Relaxed crystal structures

AgTiO2 (R-3m), relaxed in r2SCAN+U:
{"group": "R-3m", "cell": {"a": 2.944, "c": 23.641}, "sites": [["Ag", "3a", 0, 0, 0], ["Ti", "3b", 0, 0, 0.5], ["O", "6c", 0, 0, 0.1252]]}

AgTiO2 (Cmc21), relaxed in r2SCAN+U:
{"group": "Cmc2_1", "cell": {"a": 2.949, "b": 146.186, "c": 4.666}, "sites": [["Ag", "4a", 0.5, 0.0113, 0.9084], ["Ag", "4a", 1, 0.0058, 0.4085], ["Ag", "4a", 1, 0.0284, 0.9084], ["Ag", "4a", 0.5, 0.0229, 0.4083], ["Ag", "4a", 0.5, 0.0456, 0.9076], ["Ag", "4a", 0, 0.0399, 0.4081], ["Ag", "4a", 0, 0.0627, 0.9096], ["Ag", "4a", 0.5, 0.0569, 0.4085], ["Ag", "4a", 0.5, 0.0793, 0.9075], ["Ag", "4a", 1, 0.0741, 0.41], ["Ti", "4a", 0.5, 0.102, 0.1187], ["Ti", "4a", 0, 0.1173, 0.6265], ["Ti", "4a", 0.5, 0.1331, 0.1228], ["Ti", "4a", 0, 0.1486, 0.6281], ["Ti", "4a", 0.5, 0.1642, 0.1257], ["Ti", "4a", 0, 0.1798, 0.6283], ["Ti", "4a", 0.5, 0.1954, 0.1269], ["Ti", "4a", 0, 0.211, 0.6279], ["Ti", "4a", 0.5, 0.2266, 0.1273], ["Ti", "4a", 0, 0.2422, 0.6275], ["O", "4a", 0, 0.0946, 1.0148], ["O", "4a", 0, 0.1072, 0.363], ["O", "4a", 0.5, 0.1108, 0.8421], ["O", "4a", 0.5, 0.1231, 0.4446], ["O", "4a", 0, 0.1264, 0.9446], ["O", "4a", 0, 0.1389, 0.3257], ["O", "4a", 0.5, 0.1421, 0.8242], ["O", "4a", 0.5, 0.1546, 0.4369], ["O", "4a", 0, 0.1578, 0.9367], ["O", "4a", 0, 0.1702, 0.3194], ["O", "4a", 0.5, 0.1734, 0.8194], ["O", "4a", 0.5, 0.1859, 0.4356], ["O", "4a", 0, 0.1891, 0.9357], ["O", "4a", 0, 0.2015, 0.3182], ["O", "4a", 0.5, 0.2047, 0.8183], ["O", "4a", 0.5, 0.2172, 0.4358], ["O", "4a", 0, 0.2203, 0.9358], ["O", "4a", 0, 0.2328, 0.3181], ["O", "4a", 0.5, 0.236, 0.8182], ["O", "4a", 0.5, 0.2484, 0.4359]]}

AgTiO2 (P2/m), relaxed in r2SCAN+U:
{"group": "P2/m", "cell": {"a": 3.809, "b": 3.858, "c": 70.645, "beta": 90.01}, "sites": [["Ag", "2m", 0.2501, 0, 0.016], ["Ag", "2n", 0.7501, 0.5, 0.0159], ["Ag", "2m", 0.7503, 0, 0.0478], ["Ag", "2n", 0.2503, 0.5, 0.0477], ["Ag", "2m", 0.2505, 0, 0.0797], ["Ag", "2n", 0.7505, 0.5, 0.0794], ["Ag", "2m", 0.7507, 0, 0.1116], ["Ag", "2n", 0.2506, 0.5, 0.111], ["Ag", "2m", 0.2499, 0, 0.1436], ["Ag", "2n", 0.7505, 0.5, 0.1418], ["Ti", "2m", 0.7245, 0, 0.1833], ["Ti", "2n", 0.7531, 0.5, 0.2157], ["Ti", "2n", 0.2487, 0.5, 0.2495], ["Ti", "2m", 0.249, 0, 0.2826], ["Ti", "2m", 0.7492, 0, 0.3163], ["Ti", "2n", 0.7493, 0.5, 0.3494], ["Ti", "2n", 0.2494, 0.5, 0.3832], ["Ti", "2m", 0.2496, 0, 0.4163], ["Ti", "2m", 0.7498, 0, 0.45], ["Ti", "2n", 0.7499, 0.5, 0.4831], ["O", "2m", 0.2633, 0, 0.1768], ["O", "2n", 0.7606, 0.5, 0.1879], ["O", "2m", 0.7379, 0, 0.2102], ["O", "2n", 0.2476, 0.5, 0.2212], ["O", "2n", 0.7488, 0.5, 0.2437], ["O", "2m", 0.2489, 0, 0.2547], ["O", "2n", 0.249, 0.5, 0.2771], ["O", "2m", 0.749, 0, 0.2881], ["O", "2m", 0.2491, 0, 0.3106], ["O", "2n", 0.7492, 0.5, 0.3216], ["O", "2m", 0.7493, 0, 0.344], ["O", "2n", 0.2493, 0.5, 0.355], ["O", "2n", 0.7494, 0.5, 0.3775], ["O", "2m", 0.2495, 0, 0.3885], ["O", "2n", 0.2496, 0.5, 0.4109], ["O", "2m", 0.7496, 0, 0.4219], ["O", "2m", 0.2497, 0, 0.4444], ["O", "2n", 0.7498, 0.5, 0.4554], ["O", "2m", 0.7499, 0, 0.4778], ["O", "2n", 0.25, 0.5, 0.4888]]}

AgTiO2 (C2/m), relaxed in r2SCAN+U:
{"group": "I2/m", "cell": {"a": 103.227, "b": 2.956, "c": 6.508, "beta": 87.97}, "sites": [["Ag", "4i", 0.1734, 0.5, 0.4187], ["Ag", "4i", 0.1705, 0.5, 0.8634], ["Ag", "4i", 0.1906, 0, 0.6632], ["Ag", "4i", 0.1879, 0, 0.11], ["Ag", "4i", 0.2087, 0.5, 0.9084], ["Ag", "4i", 0.2047, 0.5, 0.3549], ["Ag", "4i", 0.2261, 0, 0.1589], ["Ag", "4i", 0.2219, 0, 0.5975], ["Ag", "4i", 0.2434, 0.5, 0.4073], ["Ag", "4i", 0.2392, 0.5, 0.8446], ["Ti", "4i", 0.0161, 0, 0.2409], ["Ti", "4i", 0.0153, 0.5, 0.7414], ["Ti", "4i", 0.0469, 0, 0.7236], ["Ti", "4i", 0.0479, 0.5, 0.2231], ["Ti", "4i", 0.0795, 0, 0.2053], ["Ti", "4i", 0.0782, 0.5, 0.706], ["Ti", "4i", 0.1096, 0, 0.6883], ["Ti", "4i", 0.1115, 0.5, 0.1872], ["Ti", "4i", 0.1436, 0, 0.1704], ["Ti", "4i", 0.1405, 0.5, 0.6703], ["O", "4i", 0.0157, 0, 0.5459], ["O", "4i", 0.0157, 0, 0.9364], ["O", "4i", 0.0036, 0.5, 0.248], ["O", "4i", 0.0282, 0.5, 0.2341], ["O", "4i", 0.0474, 0, 0.028], ["O", "4i", 0.0474, 0, 0.4187], ["O", "4i", 0.0349, 0.5, 0.7304], ["O", "4i", 0.0595, 0.5, 0.7165], ["O", "4i", 0.0789, 0, 0.5104], ["O", "4i", 0.0789, 0, 0.9008], ["O", "4i", 0.0668, 0.5, 0.2124], ["O", "4i", 0.0916, 0.5, 0.1985], ["O", "4i", 0.1109, 0, -0.0089], ["O", "4i", 0.111, 0, 0.3841], ["O", "4i", 0.0978, 0.5, 0.6949], ["O", "4i", 0.1232, 0.5, 0.6808], ["O", "4i", 0.1438, 0, 0.4792], ["O", "4i", 0.1438, 0, 0.8584], ["O", "4i", 0.1303, 0.5, 0.1766], ["O", "4i", 0.1551, 0.5, 0.1626]]}

AgTiO2 (P63/mmc), relaxed in r2SCAN+U:
{"group": "P6_3/mmc", "cell": {"a": 2.944, "c": 15.707}, "sites": [["Ag", "2c", "1/3", "2/3", 0.25], ["Ti", "2a", 0, 0, 0], ["O", "4f", "1/3", "2/3", 0.0625]]}

AgTiO2 (Pmmn), relaxed in r2SCAN+U:
{"group": "Pmmn", "origin": 1, "cell": {"a": 3.743, "b": 3.023, "c": 92.483}, "sites": [["Ag", "2b", 0, 0.5, 0.3446], ["Ag", "2b", 0, 0.5, 0.3766], ["Ag", "2b", 0, 0.5, 0.4096], ["Ag", "2b", 0, 0.5, 0.4425], ["Ag", "2b", 0, 0.5, 0.4754], ["Ag", "2b", 0, 0.5, 0.5082], ["Ag", "2b", 0, 0.5, 0.5411], ["Ag", "2b", 0, 0.5, 0.574], ["Ag", "2b", 0, 0.5, 0.6068], ["Ag", "2b", 0, 0.5, 0.6397], ["Ti", "2a", 0, 0, 0.0448], ["Ti", "2a", 0, 0, 0.1104], ["Ti", "2a", 0, 0, 0.1761], ["Ti", "2a", 0, 0, 0.2418], ["Ti", "2a", 0, 0, 0.3072], ["Ti", "2a", 0, 0, 0.9791], ["Ti", "2a", 0, 0, 0.9134], ["Ti", "2a", 0, 0, 0.8478], ["Ti", "2a", 0, 0, 0.7821], ["Ti", "2a", 0, 0, 0.7165], ["O", "2b", 0, 0.5, 0.0557], ["O", "2b", 0, 0.5, 0.1214], ["O", "2b", 0, 0.5, 0.1871], ["O", "2b", 0, 0.5, 0.2527], ["O", "2b", 0, 0.5, 0.3188], ["O", "2b", 0, 0.5, 0.9901], ["O", "2b", 0, 0.5, 0.9244], ["O", "2b", 0, 0.5, 0.8587], ["O", "2b", 0, 0.5, 0.7931], ["O", "2b", 0, 0.5, 0.7275], ["O", "2b", 0, 0.5, 0.0275], ["O", "2b", 0, 0.5, 0.0931], ["O", "2b", 0, 0.5, 0.1588], ["O", "2b", 0, 0.5, 0.2245], ["O", "2b", 0, 0.5, 0.2902], ["O", "2b", 0, 0.5, 0.9618], ["O", "2b", 0, 0.5, 0.8961], ["O", "2b", 0, 0.5, 0.8305], ["O", "2b", 0, 0.5, 0.7648], ["O", "2b", 0, 0.5, 0.6993]]}

AgTiO2 (C2/m), relaxed in r2SCAN+U:
{"group": "C2/m", "cell": {"a": 10.175, "b": 3.775, "c": 55.968, "beta": 91.8}, "sites": [["Ag", "4i", 0.5964, 0.5, 0.3452], ["Ag", "4i", 0.4006, 0, 0.3599], ["Ag", "4i", 0.2118, 0.5, 0.3762], ["Ag", "4i", 1.0144, 0, 0.3924], ["Ag", "4i", 0.8185, 0.5, 0.4095], ["Ag", "4i", 0.6249, 0, 0.4259], ["Ag", "4i", 0.4313, 0.5, 0.4418], ["Ag", "4i", 0.2358, 0, 0.459], ["Ag", "4i", 0.0405, 0.5, 0.4753], ["Ag", "4i", 0.8477, 0, 0.4917], ["Ti", "4i", 0.4296, 0, 0.0235], ["Ti", "4i", 0.5755, 0, 0.087], ["Ti", "4i", 0.7227, 0, 0.1504], ["Ti", "4i", 0.8727, 0, 0.2141], ["Ti", "4i", 1.0262, 0, 0.2787], ["Ti", "4i", 0.2158, 0.5, 0.0398], ["Ti", "4i", 0.3615, 0.5, 0.1031], ["Ti", "4i", 0.508, 0.5, 0.1661], ["Ti", "4i", 0.6559, 0.5, 0.2287], ["Ti", "4i", 0.8023, 0.5, 0.291], ["O", "4i", 0.608, 0, 0.0107], ["O", "4i", 0.7539, 0, 0.0742], ["O", "4i", 0.9008, 0, 0.1375], ["O", "4i", 0.0502, 0, 0.2008], ["O", "4i", 0.2075, 0, 0.2637], ["O", "4i", 0.2523, 0, 0.0373], ["O", "4i", 0.3981, 0, 0.1007], ["O", "4i", 0.5451, 0, 0.1641], ["O", "4i", 0.6948, 0, 0.2273], ["O", "4i", 0.8525, 0, 0.2944], ["O", "4i", 0.3934, 0.5, 0.0261], ["O", "4i", 0.5396, 0.5, 0.0896], ["O", "4i", 0.6873, 0.5, 0.1532], ["O", "4i", 0.8383, 0.5, 0.2167], ["O", "4i", 0.9905, 0.5, 0.2805], ["O", "4i", 0.0378, 0.5, 0.0528], ["O", "4i", 0.1842, 0.5, 0.1163], ["O", "4i", 0.3324, 0.5, 0.1799], ["O", "4i", 0.4855, 0.5, 0.2436], ["O", "4i", 0.6445, 0.5, 0.306]]}

AgTiO2 (Pmn21), relaxed in r2SCAN+U:
{"group": "Pmn2_1", "cell": {"a": 2.948, "b": 74.052, "c": 4.656}, "sites": [["Ag", "2a", 0, 0.0055, 0.2178], ["Ag", "2a", 0, 0.0284, 0.7172], ["Ag", "2a", 0.5, 0.0394, 0.2171], ["Ag", "2a", 0.5, 0.0623, 0.7175], ["Ag", "2a", 0, 0.0733, 0.2172], ["Ag", "2a", 0, 0.0963, 0.7164], ["Ag", "2a", 0.5, 0.1072, 0.2164], ["Ag", "2a", 0.5, 0.1304, 0.7188], ["Ag", "2a", 0, 0.1414, 0.22], ["Ag", "2a", 0, 0.1629, 0.7155], ["Ti", "2a", 0.5, 0.2075, 0.9314], ["Ti", "2a", 0, 0.2377, 0.4388], ["Ti", "2a", 0.5, 0.2689, 0.9347], ["Ti", "2a", 0, 0.2996, 0.4401], ["Ti", "2a", 0.5, 0.3304, 0.9375], ["Ti", "2a", 0, 0.3612, 0.4401], ["Ti", "2a", 0.5, 0.392, 0.9386], ["Ti", "2a", 0, 0.4229, 0.4396], ["Ti", "2a", 0.5, 0.4537, 0.9389], ["Ti", "2a", 0, 0.4846, 0.4392], ["O", "2a", 0, 0.1927, 0.8278], ["O", "2a", 0, 0.2175, 0.1743], ["O", "2a", 0.5, 0.2247, 0.6536], ["O", "2a", 0.5, 0.249, 0.2538], ["O", "2a", 0, 0.2557, 0.7541], ["O", "2a", 0, 0.2802, 0.1372], ["O", "2a", 0.5, 0.2867, 0.6358], ["O", "2a", 0.5, 0.3113, 0.2468], ["O", "2a", 0, 0.3177, 0.7469], ["O", "2a", 0, 0.3422, 0.1314], ["O", "2a", 0.5, 0.3486, 0.6314], ["O", "2a", 0.5, 0.3732, 0.2463], ["O", "2a", 0, 0.3796, 0.7464], ["O", "2a", 0, 0.4041, 0.1304], ["O", "2a", 0.5, 0.4105, 0.6306], ["O", "2a", 0.5, 0.435, 0.2467], ["O", "2a", 0, 0.4414, 0.7467], ["O", "2a", 0, 0.4659, 0.1304], ["O", "2a", 0.5, 0.4723, 0.6305], ["O", "2a", 0.5, 0.4968, 0.2469]]}

AgTiO2 (C2/m), relaxed in r2SCAN+U:
{"group": "C2/m", "cell": {"a": 90.352, "b": 2.944, "c": 4.694, "beta": 90.34}, "sites": [["Ag", "4i", 0.0092, 0, 0.251], ["Ag", "4i", 0.0462, 0, 0.7568], ["Ag", "4i", 0.0646, 0, 0.2597], ["Ag", "4i", 0.4269, 0, 0.2416], ["Ag", "4i", 0.4632, 0, 0.7458], ["Ag", "4i", 0.4815, 0, 0.2483], ["Ti", "4i", 0.1105, 0, 0.9418], ["Ti", "4i", 0.1603, 0, 0.9565], ["Ti", "4i", 0.2107, 0, 0.9617], ["Ti", "4i", 0.2645, 0, 0.538], ["Ti", "4i", 0.3147, 0, 0.54], ["Ti", "4i", 0.365, 0, 0.5472], ["O", "4i", 0.1245, 0, 0.6658], ["O", "4i", 0.1448, 0, 0.2672], ["O", "4i", 0.1753, 0, 0.6546], ["O", "4i", 0.1955, 0, 0.2762], ["O", "4i", 0.226, 0, 0.6724], ["O", "4i", 0.2462, 0, 0.2939], ["O", "4i", 0.2794, 0, 0.8386], ["O", "4i", 0.2995, 0, 0.2239], ["O", "4i", 0.3298, 0, 0.8451], ["O", "4i", 0.35, 0, 0.2276], ["O", "4i", 0.3812, 0, 0.8152], ["O", "4i", 0.4016, 0, 0.1613]]}
